Relaxed structures from a DFT study of a neutral C atom on Si's site in clean Si(001)-2×1, with its top layer of Ge

They can include metastable forms and reference structures, such as a clean host or a free molecule. Learned potentials proposed many of the starting structures, and made any amorphous part.

A slab (CGe16H32Si207), relaxed in r2SCAN+rVV10 with the first 64 atoms held:
256
Lattice="15.3748 0 0 0 15.3748 0 0 0 32.5" pbc="T T F"
H 1.133 1.922 6
H 2.711 1.922 6
H 4.977 1.922 6
H 6.554 1.922 6
H 8.82 1.922 6
H 10.398 1.922 6
H 12.664 1.922 6
H 14.242 1.922 6
H 1.133 5.766 6
H 2.711 5.766 6
H 4.977 5.766 6
H 6.554 5.766 6
H 8.82 5.766 6
H 10.398 5.766 6
H 12.664 5.766 6
H 14.242 5.766 6
H 1.133 9.609 6
H 2.711 9.609 6
H 4.977 9.609 6
H 6.554 9.609 6
H 8.82 9.609 6
H 10.398 9.609 6
H 12.664 9.609 6
H 14.242 9.609 6
H 1.133 13.453 6
H 2.711 13.453 6
H 4.977 13.453 6
H 6.554 13.453 6
H 8.82 13.453 6
H 10.398 13.453 6
H 12.664 13.453 6
H 14.242 13.453 6
Si 0 1.922 6.968
Si 3.844 1.922 6.968
Si 7.687 1.922 6.968
Si 11.531 1.922 6.968
Si 0 5.766 6.968
Si 3.844 5.766 6.968
Si 7.687 5.766 6.968
Si 11.531 5.766 6.968
Si 0 9.609 6.968
Si 3.844 9.609 6.968
Si 7.687 9.609 6.968
Si 11.531 9.609 6.968
Si 0 13.453 6.968
Si 3.844 13.453 6.968
Si 7.687 13.453 6.968
Si 11.531 13.453 6.968
Si 0 0 8.327
Si 3.844 0 8.327
Si 7.687 0 8.327
Si 11.531 0 8.327
Si 0 3.844 8.327
Si 3.844 3.844 8.327
Si 7.687 3.844 8.327
Si 11.531 3.844 8.327
Si 0 7.687 8.327
Si 3.844 7.687 8.327
Si 7.687 7.687 8.327
Si 11.531 7.687 8.327
Si 0 11.531 8.327
Si 3.844 11.531 8.327
Si 7.687 11.531 8.327
Si 11.531 11.531 8.327
Si 1.921 0 9.681
Si 5.766 0 9.688
Si 9.611 0 9.681
Si 13.453 0 9.696
Si 1.921 3.845 9.68
Si 5.765 3.844 9.686
Si 9.609 3.845 9.68
Si 13.453 3.845 9.688
Si 1.922 7.687 9.68
Si 5.766 7.687 9.686
Si 9.61 7.687 9.68
Si 13.453 7.687 9.688
Si 1.921 11.53 9.68
Si 5.765 11.531 9.686
Si 9.609 11.53 9.68
Si 13.453 11.53 9.688
Si 1.92 1.924 11.035
Si 5.766 1.924 11.047
Si 9.611 1.924 11.035
Si 1.922 5.766 11.035
Si 5.766 5.766 11.046
Si 9.61 5.766 11.036
Si 13.453 5.766 11.05
Si 1.922 9.609 11.036
Si 5.766 9.609 11.046
Si 9.61 9.609 11.036
Si 13.453 9.609 11.05
Si 1.92 13.451 11.035
Si 5.766 13.451 11.048
Si 9.611 13.451 11.035
Si 13.453 1.929 11.056
Si 13.453 13.445 11.056
Si 0.011 1.931 12.408
Si 3.835 1.925 12.397
Si 7.696 1.924 12.398
Si 11.52 1.932 12.408
Si 0.008 5.767 12.402
Si 3.837 5.766 12.398
Si 7.694 5.766 12.398
Si 11.523 5.767 12.402
Si 0.008 9.607 12.402
Si 3.837 9.609 12.398
Si 7.694 9.608 12.398
Si 11.523 9.608 12.402
Si 0.011 13.444 12.408
Si 11.52 13.443 12.408
Si 3.835 13.45 12.398
Si 7.696 13.45 12.398
Si 3.827 0.001 13.749
Si 0.005 0 13.753
Si 7.696 0 13.751
Si 11.519 0 13.752
Si 3.835 3.846 13.758
Si 7.703 3.846 13.757
Si 0.024 3.855 13.773
Si 11.515 3.857 13.775
Si 0.009 7.687 13.761
Si 3.831 7.688 13.756
Si 7.693 7.687 13.757
Si 11.515 7.688 13.761
Si 0.024 11.519 13.773
Si 3.835 11.529 13.758
Si 7.703 11.528 13.757
Si 11.515 11.519 13.775
Si 1.915 0 15.128
Si 5.76 0 15.081
Si 9.609 0 15.127
Si 13.448 0 15.09
Si 5.771 3.843 15.087
Si 13.458 3.848 15.098
Si 1.922 7.687 15.14
Si 5.76 7.688 15.094
Si 9.601 7.687 15.14
Si 13.448 7.687 15.093
Si 5.771 11.532 15.087
Si 13.458 11.527 15.098
Si 1.941 3.864 15.161
Si 9.598 3.865 15.161
Si 1.941 11.511 15.161
Si 9.598 11.51 15.161
Si 5.766 1.919 16.43
Si 13.454 1.921 16.441
Si 5.765 5.762 16.438
Si 13.454 5.77 16.446
Si 5.766 9.613 16.438
Si 13.454 9.605 16.446
Si 5.766 13.456 16.429
Si 13.454 13.454 16.44
Si 1.917 1.921 16.496
Si 9.615 1.921 16.495
Si 1.95 5.796 16.541
Si 9.58 5.796 16.542
Si 1.95 9.579 16.541
Si 9.58 9.578 16.542
Si 1.917 13.454 16.496
Si 9.615 13.454 16.495
Si 3.871 1.918 17.811
Si 7.661 1.919 17.81
Si 11.564 1.918 17.829
Si 15.342 1.92 17.83
Si 11.558 5.768 17.83
Si 15.349 5.77 17.833
Si 11.558 9.606 17.83
Si 15.349 9.606 17.833
Si 3.871 13.456 17.81
Si 7.661 13.456 17.81
Si 11.565 13.456 17.829
Si 15.342 13.456 17.83
Si 3.922 5.809 17.879
Si 7.608 5.811 17.881
Si 3.922 9.565 17.879
Si 7.608 9.564 17.881
Si 3.908 0 19.165
Si 7.671 0 19.166
Si 11.609 0 19.194
Si 15.344 0 19.195
Si 3.87 3.843 19.158
Si 7.62 3.842 19.157
Si 11.559 3.842 19.182
Si 15.305 3.843 19.184
Si 0.011 7.688 19.188
Si 11.558 7.687 19.183
Si 3.87 11.533 19.158
Si 7.619 11.533 19.157
Si 11.559 11.533 19.182
Si 15.305 11.533 19.184
Si 4.16 7.687 19.339
Si 7.395 7.687 19.346
Si 1.951 0.001 20.44
Si 9.638 -0.001 20.441
Si 1.902 3.845 20.432
Si 9.579 3.844 20.429
Si 2.038 7.689 20.425
Si 9.54 7.686 20.415
Si 1.902 11.533 20.432
Si 9.579 11.53 20.429
C 5.778 7.688 20.538
Si 5.795 0 20.592
Si 13.426 3.842 20.637
Si 5.741 3.928 20.583
Si 13.476 7.687 20.635
Si 5.741 11.446 20.583
Si 13.426 11.532 20.637
Si 13.482 0 20.662
Si 5.762 6.059 21.725
Si 5.762 9.315 21.725
Si 9.607 9.596 21.749
Si 1.935 1.925 21.776
Si 9.611 1.925 21.776
Si 1.908 5.773 21.761
Si 9.606 5.776 21.751
Si 1.907 9.606 21.761
Si 9.611 13.448 21.776
Si 1.934 13.452 21.776
Si 13.458 1.934 22.049
Si 5.77 1.959 21.967
Si 13.445 5.765 22.026
Si 13.445 9.61 22.025
Si 5.77 13.415 21.967
Si 13.458 13.44 22.049
Si 7.681 5.719 23.129
Si 3.826 5.974 23.145
Si 3.826 9.4 23.146
Si 7.682 9.657 23.128
Si 3.801 1.791 23.249
Si 7.744 2.052 23.247
Si 7.744 13.323 23.247
Si 3.8 13.582 23.249
Si 11.438 1.81 23.301
Si 0.107 2.063 23.295
Si 0.08 5.638 23.277
Si 11.433 5.899 23.273
Si 11.432 9.478 23.273
Si 0.08 9.733 23.277
Si 0.106 13.309 23.296
Si 11.439 13.566 23.301
Ge 3.035 3.898 23.991
Ge 8.603 7.688 24.044
Ge 3.034 11.475 23.991
Ge 8.592 0 24.087
Ge 10.526 3.866 24.075
Ge 0.957 7.685 24.068
Ge 10.526 11.511 24.075
Ge 0.96 15.373 24.088
Ge 8.092 3.915 24.784
Ge 3.353 7.686 24.825
Ge 8.092 11.461 24.784
Ge 3.352 -0.001 24.869
Ge 10.973 0.001 24.889
Ge 0.659 3.872 24.87
Ge 10.975 7.688 24.89
Ge 0.657 11.499 24.87

A slab (CGe16H32Si207), relaxed in r2SCAN+rVV10 with the first 64 atoms held:
256
Lattice="15.3748 0 0 0 15.3748 0 0 0 32.5" pbc="T T F"
H 1.133 1.922 6
H 2.711 1.922 6
H 4.977 1.922 6
H 6.554 1.922 6
H 8.82 1.922 6
H 10.398 1.922 6
H 12.664 1.922 6
H 14.242 1.922 6
H 1.133 5.766 6
H 2.711 5.766 6
H 4.977 5.766 6
H 6.554 5.766 6
H 8.82 5.766 6
H 10.398 5.766 6
H 12.664 5.766 6
H 14.242 5.766 6
H 1.133 9.609 6
H 2.711 9.609 6
H 4.977 9.609 6
H 6.554 9.609 6
H 8.82 9.609 6
H 10.398 9.609 6
H 12.664 9.609 6
H 14.242 9.609 6
H 1.133 13.453 6
H 2.711 13.453 6
H 4.977 13.453 6
H 6.554 13.453 6
H 8.82 13.453 6
H 10.398 13.453 6
H 12.664 13.453 6
H 14.242 13.453 6
Si 0 1.922 6.968
Si 3.844 1.922 6.968
Si 7.687 1.922 6.968
Si 11.531 1.922 6.968
Si 0 5.766 6.968
Si 3.844 5.766 6.968
Si 7.687 5.766 6.968
Si 11.531 5.766 6.968
Si 0 9.609 6.968
Si 3.844 9.609 6.968
Si 7.687 9.609 6.968
Si 11.531 9.609 6.968
Si 0 13.453 6.968
Si 3.844 13.453 6.968
Si 7.687 13.453 6.968
Si 11.531 13.453 6.968
Si 0 0 8.327
Si 3.844 0 8.327
Si 7.687 0 8.327
Si 11.531 0 8.327
Si 0 3.844 8.327
Si 3.844 3.844 8.327
Si 7.687 3.844 8.327
Si 11.531 3.844 8.327
Si 0 7.687 8.327
Si 3.844 7.687 8.327
Si 7.687 7.687 8.327
Si 11.531 7.687 8.327
Si 0 11.531 8.327
Si 3.844 11.531 8.327
Si 7.687 11.531 8.327
Si 11.531 11.531 8.327
Si 1.921 0 9.681
Si 5.765 0 9.688
Si 9.61 0 9.681
Si 13.453 0 9.696
Si 1.922 3.845 9.68
Si 5.766 3.844 9.686
Si 9.61 3.845 9.68
Si 13.453 3.845 9.688
Si 1.921 7.687 9.68
Si 5.765 7.687 9.686
Si 9.609 7.687 9.68
Si 13.453 7.687 9.688
Si 1.922 11.53 9.68
Si 5.766 11.531 9.686
Si 9.61 11.53 9.68
Si 13.453 11.53 9.688
Si 1.92 1.924 11.035
Si 5.766 1.924 11.048
Si 9.611 1.924 11.035
Si 1.921 5.766 11.035
Si 5.766 5.766 11.046
Si 9.61 5.766 11.035
Si 13.453 5.766 11.05
Si 1.921 9.609 11.035
Si 5.766 9.609 11.046
Si 9.61 9.609 11.035
Si 13.453 9.609 11.05
Si 1.92 13.451 11.035
Si 5.766 13.451 11.047
Si 9.611 13.451 11.035
Si 13.453 1.929 11.056
Si 13.453 13.445 11.056
Si 0.011 1.931 12.408
Si 3.835 1.925 12.397
Si 7.697 1.924 12.398
Si 11.52 1.931 12.408
Si 0.008 5.766 12.402
Si 3.837 5.767 12.398
Si 7.694 5.766 12.398
Si 11.523 5.767 12.402
Si 0.008 9.608 12.402
Si 3.837 9.608 12.398
Si 7.694 9.608 12.398
Si 11.523 9.608 12.402
Si 0.011 13.443 12.408
Si 7.696 13.45 12.397
Si 11.52 13.444 12.407
Si 3.835 13.451 12.397
Si 7.704 0 13.749
Si 0.012 0 13.752
Si 3.835 0 13.75
Si 11.526 0 13.752
Si 3.828 3.847 13.757
Si 7.696 3.846 13.758
Si 0.017 3.856 13.775
Si 11.507 3.856 13.773
Si 0.016 7.687 13.761
Si 3.838 7.688 13.757
Si 7.7 7.687 13.756
Si 11.522 7.688 13.761
Si 0.017 11.518 13.775
Si 3.828 11.529 13.757
Si 7.696 11.528 13.758
Si 11.507 11.52 13.773
Si 1.923 0 15.127
Si 5.771 0 15.08
Si 9.617 0 15.128
Si 13.458 0 15.09
Si 5.76 3.843 15.087
Si 13.447 3.848 15.098
Si 1.93 7.687 15.14
Si 5.771 7.687 15.093
Si 9.609 7.687 15.141
Si 13.457 7.687 15.093
Si 5.761 11.531 15.087
Si 13.447 11.527 15.098
Si 1.934 3.865 15.161
Si 9.59 3.864 15.161
Si 1.934 11.51 15.161
Si 9.59 11.511 15.161
Si 5.765 1.919 16.429
Si 13.452 1.921 16.44
Si 5.766 5.762 16.438
Si 13.452 5.77 16.446
Si 5.766 9.613 16.437
Si 13.452 9.605 16.446
Si 5.765 13.456 16.429
Si 13.452 13.454 16.441
Si 1.917 1.921 16.495
Si 9.614 1.921 16.496
Si 1.951 5.796 16.542
Si 9.581 5.795 16.541
Si 1.951 9.578 16.542
Si 9.581 9.579 16.541
Si 1.917 13.454 16.495
Si 9.614 13.454 16.496
Si 3.871 1.918 17.81
Si 7.66 1.918 17.81
Si 11.564 1.919 17.83
Si 15.341 1.918 17.829
Si 11.557 5.768 17.833
Si 15.348 5.769 17.83
Si 11.557 9.605 17.833
Si 15.348 9.606 17.83
Si 3.87 13.456 17.81
Si 7.66 13.456 17.81
Si 11.564 13.455 17.83
Si 15.341 13.457 17.829
Si 3.923 5.811 17.881
Si 7.609 5.81 17.88
Si 3.923 9.564 17.881
Si 7.609 9.565 17.88
Si 3.861 0 19.166
Si 7.623 0 19.166
Si 11.563 0 19.195
Si 15.297 0 19.194
Si 3.912 3.842 19.157
Si 7.66 3.842 19.158
Si 11.601 3.842 19.185
Si 15.347 3.842 19.182
Si 11.521 7.687 19.189
Si 15.348 7.687 19.183
Si 3.912 11.533 19.157
Si 7.66 11.533 19.158
Si 11.601 11.533 19.185
Si 15.347 11.533 19.182
Si 4.137 7.688 19.346
Si 7.371 7.687 19.34
Si 1.894 0.001 20.441
Si 9.58 0 20.44
Si 1.952 3.845 20.428
Si 9.629 3.843 20.431
Si 1.991 7.688 20.414
Si 9.494 7.687 20.426
Si 1.952 11.531 20.428
Si 9.628 11.531 20.431
C 5.754 7.687 20.539
Si 5.737 0 20.593
Si 13.48 3.842 20.638
Si 5.791 3.929 20.585
Si 13.43 7.687 20.635
Si 5.791 11.447 20.585
Si 13.481 11.533 20.637
Si 13.425 -0.001 20.663
Si 1.925 5.778 21.749
Si 5.77 6.059 21.727
Si 5.77 9.315 21.727
Si 1.925 9.598 21.749
Si 1.922 1.927 21.776
Si 9.597 1.924 21.776
Si 9.625 5.77 21.761
Si 9.625 9.604 21.76
Si 1.922 13.45 21.776
Si 9.597 13.45 21.776
Si 5.762 1.959 21.968
Si 13.462 5.765 22.026
Si 13.462 9.61 22.026
Si 5.762 13.415 21.968
Si 13.449 1.934 22.051
Si 13.449 13.44 22.051
Si 3.849 5.719 23.13
Si 7.707 5.975 23.147
Si 7.707 9.4 23.146
Si 3.849 9.654 23.13
Si 3.787 2.05 23.248
Si 3.787 13.324 23.249
Si 0.095 1.807 23.303
Si 7.733 1.792 23.25
Si 11.424 2.064 23.296
Si 11.451 5.64 23.278
Si 0.101 5.896 23.274
Si 0.101 9.476 23.274
Si 11.451 9.733 23.277
Si 11.424 13.31 23.296
Si 0.095 13.565 23.303
Si 7.732 13.583 23.251
Ge 8.499 3.9 23.993
Ge 2.924 7.686 24.042
Ge 8.499 11.476 23.992
Ge 2.938 -0.001 24.087
Ge 10.571 0 24.087
Ge 1.008 3.863 24.075
Ge 10.575 7.687 24.067
Ge 1.008 11.509 24.074
Ge 3.44 3.914 24.787
Ge 8.182 7.688 24.829
Ge 3.44 11.459 24.786
Ge 0.56 -0.001 24.893
Ge 8.181 0.001 24.872
Ge 10.875 3.874 24.874
Ge 0.556 7.686 24.894
Ge 10.875 11.499 24.873

A slab (CGe16H32Si207), relaxed in r2SCAN+rVV10 with the first 64 atoms held:
256
Lattice="15.3748 0 0 0 15.3748 0 0 0 32.5" pbc="T T F"
H 1.133 1.922 6
H 2.711 1.922 6
H 4.977 1.922 6
H 6.554 1.922 6
H 8.82 1.922 6
H 10.398 1.922 6
H 12.664 1.922 6
H 14.242 1.922 6
H 1.133 5.766 6
H 2.711 5.766 6
H 4.977 5.766 6
H 6.554 5.766 6
H 8.82 5.766 6
H 10.398 5.766 6
H 12.664 5.766 6
H 14.242 5.766 6
H 1.133 9.609 6
H 2.711 9.609 6
H 4.977 9.609 6
H 6.554 9.609 6
H 8.82 9.609 6
H 10.398 9.609 6
H 12.664 9.609 6
H 14.242 9.609 6
H 1.133 13.453 6
H 2.711 13.453 6
H 4.977 13.453 6
H 6.554 13.453 6
H 8.82 13.453 6
H 10.398 13.453 6
H 12.664 13.453 6
H 14.242 13.453 6
Si 0 1.922 6.968
Si 3.844 1.922 6.968
Si 7.687 1.922 6.968
Si 11.531 1.922 6.968
Si 0 5.766 6.968
Si 3.844 5.766 6.968
Si 7.687 5.766 6.968
Si 11.531 5.766 6.968
Si 0 9.609 6.968
Si 3.844 9.609 6.968
Si 7.687 9.609 6.968
Si 11.531 9.609 6.968
Si 0 13.453 6.968
Si 3.844 13.453 6.968
Si 7.687 13.453 6.968
Si 11.531 13.453 6.968
Si 0 0 8.327
Si 3.844 0 8.327
Si 7.687 0 8.327
Si 11.531 0 8.327
Si 0 3.844 8.327
Si 3.844 3.844 8.327
Si 7.687 3.844 8.327
Si 11.531 3.844 8.327
Si 0 7.687 8.327
Si 3.844 7.687 8.327
Si 7.687 7.687 8.327
Si 11.531 7.687 8.327
Si 0 11.531 8.327
Si 3.844 11.531 8.327
Si 7.687 11.531 8.327
Si 11.531 11.531 8.327
Si 1.922 0 9.691
Si 5.765 0 9.686
Si 9.61 0 9.682
Si 13.454 0 9.686
Si 1.922 3.845 9.683
Si 5.765 3.844 9.686
Si 9.609 3.844 9.68
Si 13.453 3.844 9.686
Si 1.922 7.687 9.684
Si 5.766 7.687 9.686
Si 9.609 7.687 9.68
Si 13.453 7.687 9.686
Si 1.922 11.53 9.683
Si 5.765 11.531 9.686
Si 9.609 11.531 9.68
Si 13.453 11.53 9.686
Si 1.922 1.929 11.048
Si 5.764 1.923 11.045
Si 9.61 1.924 11.037
Si 13.454 1.923 11.045
Si 1.922 5.765 11.041
Si 5.766 5.766 11.046
Si 9.609 5.766 11.035
Si 13.453 5.766 11.046
Si 1.922 9.609 11.041
Si 5.766 9.609 11.045
Si 9.609 9.609 11.035
Si 13.453 9.609 11.045
Si 1.922 13.446 11.048
Si 5.764 13.452 11.045
Si 9.609 13.451 11.037
Si 13.454 13.452 11.045
Si 0 1.93 12.408
Si 3.844 1.931 12.409
Si 7.691 1.923 12.396
Si 11.528 1.924 12.397
Si 0.003 5.767 12.402
Si 3.841 5.766 12.403
Si 7.693 5.766 12.397
Si 11.525 5.767 12.398
Si 0.003 9.607 12.402
Si 3.841 9.609 12.403
Si 7.693 9.608 12.397
Si 11.525 9.609 12.398
Si 0 13.444 12.409
Si 3.844 13.445 12.409
Si 7.691 13.452 12.397
Si 11.528 13.451 12.397
Si 0.005 0 13.754
Si 3.833 0.001 13.755
Si 7.693 0 13.752
Si 11.52 0 13.751
Si 7.699 3.844 13.755
Si 11.527 3.846 13.756
Si 0 3.856 13.773
Si 3.852 3.854 13.775
Si 0 7.687 13.762
Si 3.834 7.688 13.76
Si 7.694 7.687 13.756
Si 11.515 7.688 13.756
Si 0 11.518 13.773
Si 3.852 11.522 13.775
Si 7.699 11.53 13.755
Si 11.527 11.53 13.756
Si 1.919 0 15.129
Si 5.763 0 15.092
Si 9.606 0 15.125
Si 13.449 0 15.091
Si 1.926 3.847 15.134
Si 9.613 3.838 15.124
Si 5.79 3.862 15.124
Si 13.44 3.867 15.122
Si 1.917 7.687 15.131
Si 5.766 7.688 15.1
Si 9.604 7.687 15.135
Si 13.44 7.687 15.102
Si 1.926 11.528 15.133
Si 5.79 11.512 15.123
Si 9.613 11.536 15.124
Si 13.44 11.508 15.122
Si 5.772 1.92 16.446
Si 13.455 1.924 16.44
Si 5.772 13.455 16.445
Si 13.455 13.451 16.439
Si 1.924 1.922 16.493
Si 9.611 1.919 16.491
Si 1.919 5.768 16.497
Si 5.795 5.794 16.483
Si 9.606 5.755 16.489
Si 13.418 5.797 16.488
Si 1.919 9.607 16.496
Si 5.795 9.58 16.484
Si 9.606 9.619 16.489
Si 13.418 9.578 16.488
Si 1.923 13.453 16.493
Si 9.611 13.456 16.491
Si 3.873 1.921 17.823
Si 7.667 1.917 17.828
Si 11.561 1.921 17.819
Si 15.349 1.923 17.823
Si 3.872 5.769 17.824
Si 15.342 5.769 17.827
Si 3.872 9.606 17.824
Si 15.342 9.607 17.827
Si 3.874 13.453 17.822
Si 7.667 13.458 17.828
Si 11.562 13.453 17.818
Si 15.349 13.452 17.823
Si 7.707 5.804 17.878
Si 11.503 5.805 17.881
Si 7.707 9.572 17.878
Si 11.502 9.569 17.881
Si 3.916 0 19.179
Si 7.685 0 19.195
Si 11.618 0 19.171
Si 15.359 0 19.179
Si 3.867 3.844 19.177
Si 7.624 3.843 19.173
Si 11.549 3.843 19.172
Si 15.307 3.843 19.181
Si 3.936 7.687 19.175
Si 15.306 7.688 19.178
Si 3.866 11.531 19.177
Si 7.624 11.532 19.173
Si 11.549 11.532 19.171
Si 15.307 11.532 19.18
Si 7.932 7.688 19.325
Si 11.293 7.687 19.337
Si 1.954 0 20.445
Si 9.674 -0.001 20.444
Si 1.897 3.846 20.445
Si 9.581 3.941 20.43
Si 1.941 7.688 20.443
C 9.6 7.687 20.389
Si 9.581 11.433 20.429
Si 1.896 11.53 20.445
Si 5.798 0 20.624
Si 13.491 0 20.626
Si 5.739 3.847 20.618
Si 13.422 3.848 20.619
Si 5.873 7.688 20.589
Si 13.379 7.687 20.596
Si 5.739 11.527 20.618
Si 13.422 11.526 20.619
Si 9.623 6.073 21.523
Si 9.623 9.302 21.522
Si 1.924 1.923 21.783
Si 9.622 1.975 21.776
Si 1.92 5.768 21.786
Si 1.92 9.608 21.786
Si 9.623 13.399 21.776
Si 1.923 13.453 21.785
Si 5.759 1.924 22.009
Si 13.456 1.925 22.011
Si 5.753 5.785 21.983
Si 13.452 5.781 21.99
Si 5.753 9.59 21.983
Si 13.452 9.593 21.99
Si 13.455 13.449 22.011
Si 5.759 13.451 22.01
Si 7.819 5.713 23.107
Si 11.394 5.975 23.119
Si 11.394 9.401 23.118
Si 7.819 9.661 23.107
Si 3.767 1.795 23.285
Si 11.468 1.798 23.298
Si 7.766 2.04 23.259
Si 0.078 2.051 23.282
Si 0.066 5.641 23.277
Si 3.771 5.902 23.281
Si 3.771 9.474 23.281
Si 0.066 9.73 23.276
Si 0.077 13.32 23.283
Si 7.766 13.333 23.259
Si 3.767 13.58 23.285
Si 11.468 13.578 23.298
Ge 10.569 3.886 23.935
Ge 10.57 11.489 23.937
Ge 8.628 -0.001 24.106
Ge 2.911 3.85 24.09
Ge 0.932 7.685 24.092
Ge 8.655 7.687 24.08
Ge 2.91 11.526 24.09
Ge 0.935 15.372 24.094
Ge 8.236 3.936 24.714
Ge 8.237 11.438 24.715
Ge 3.315 0 24.895
Ge 11.006 0.001 24.905
Ge 0.528 3.848 24.888
Ge 3.314 7.688 24.898
Ge 11.062 7.688 24.866
Ge 0.527 11.522 24.888
